Computed properties of MgCuSn2 (Cmcm)

This crystal was derived from MgIrSn2 (Cmcm; itself a constructed crystal) by replacing Ir by Cu.

Method
The geometry is from r2SCAN (VASP, 500 eV cutoff) under symmetry constraints. Values from PBEsol (VASP) and the machine-learned potential PET-OMat-S follow a separate relaxation.

Computing times, on virtual CPUs of a shared Intel Xeon server
Method | k-points | One run
r2SCAN (VASP) | 10×10×5 | 5 min on 8 CPUs
PBEsol (VASP) | 10×10×5 | 3.1 min on 2 CPUs
revTPSS (VASP) | 10×10×5 | 12 min on 2 CPUs
PET-OMat-S | n/a | under 1 s on 1 CPU
One run is the wall time to compute the 8-atom cell from scratch, at fixed geometry with those k-points, plus any analysis of its bands, orbitals and charges, which differs between methods.

The density of states is a broadened average over interpolated bands, and can be 20% or more from the value at the Fermi level itself.

Structure
The crystal is orthorhombic (Cmcm). Its primitive cell in fractional coordinates:
a, b, c = 5.564, 5.564, 8.053 Å; α, β, γ = 90°, 90°, 136.96°
Mg 0.9411 0.0589 0.25
Mg 0.0589 0.9411 0.75
Sn 0.6416 0.3584 0.0445
Sn 0.3584 0.6416 0.9555
Sn 0.3584 0.6416 0.5445
Sn 0.6416 0.3584 0.4555
Cu 0.2249 0.7751 0.25
Cu 0.7751 0.2249 0.75

Properties
Formation energy (eV/atom): r2SCAN gives 0.042, PBEsol gives −0.067, PET-OMat-S gives −0.032
Volume per atom (Å³): r2SCAN gives 21.27, PBEsol gives 20.97, PET-OMat-S gives 21.85
Bulk modulus (GPa): PET-OMat-S gives 53
Density of states at E_F (states/eV per atom): r2SCAN gives 0.37, PBEsol gives 0.39

It has no band gap in r2SCAN. VdW-DF2 in the program VASP has no result, as its relaxation didn't settle in 14 steps.

Stability
At 0 K, PET-OMat-S finds no imaginary vibration in a supercell of 64 atoms. In r2SCAN it is unstable against its elements.